Relaxed crystal structures

Cr2BeB2 (P4/mbm), relaxed in PBE:
{"group": "P4/mbm", "cell": {"a": 5.31, "c": 2.946}, "sites": [["Be", "2a", 0, 0, 0], ["Cr", "4h", 0.1767, 0.6767, 0.5], ["B", "4g", 0.3835, 0.8835, 0]]}
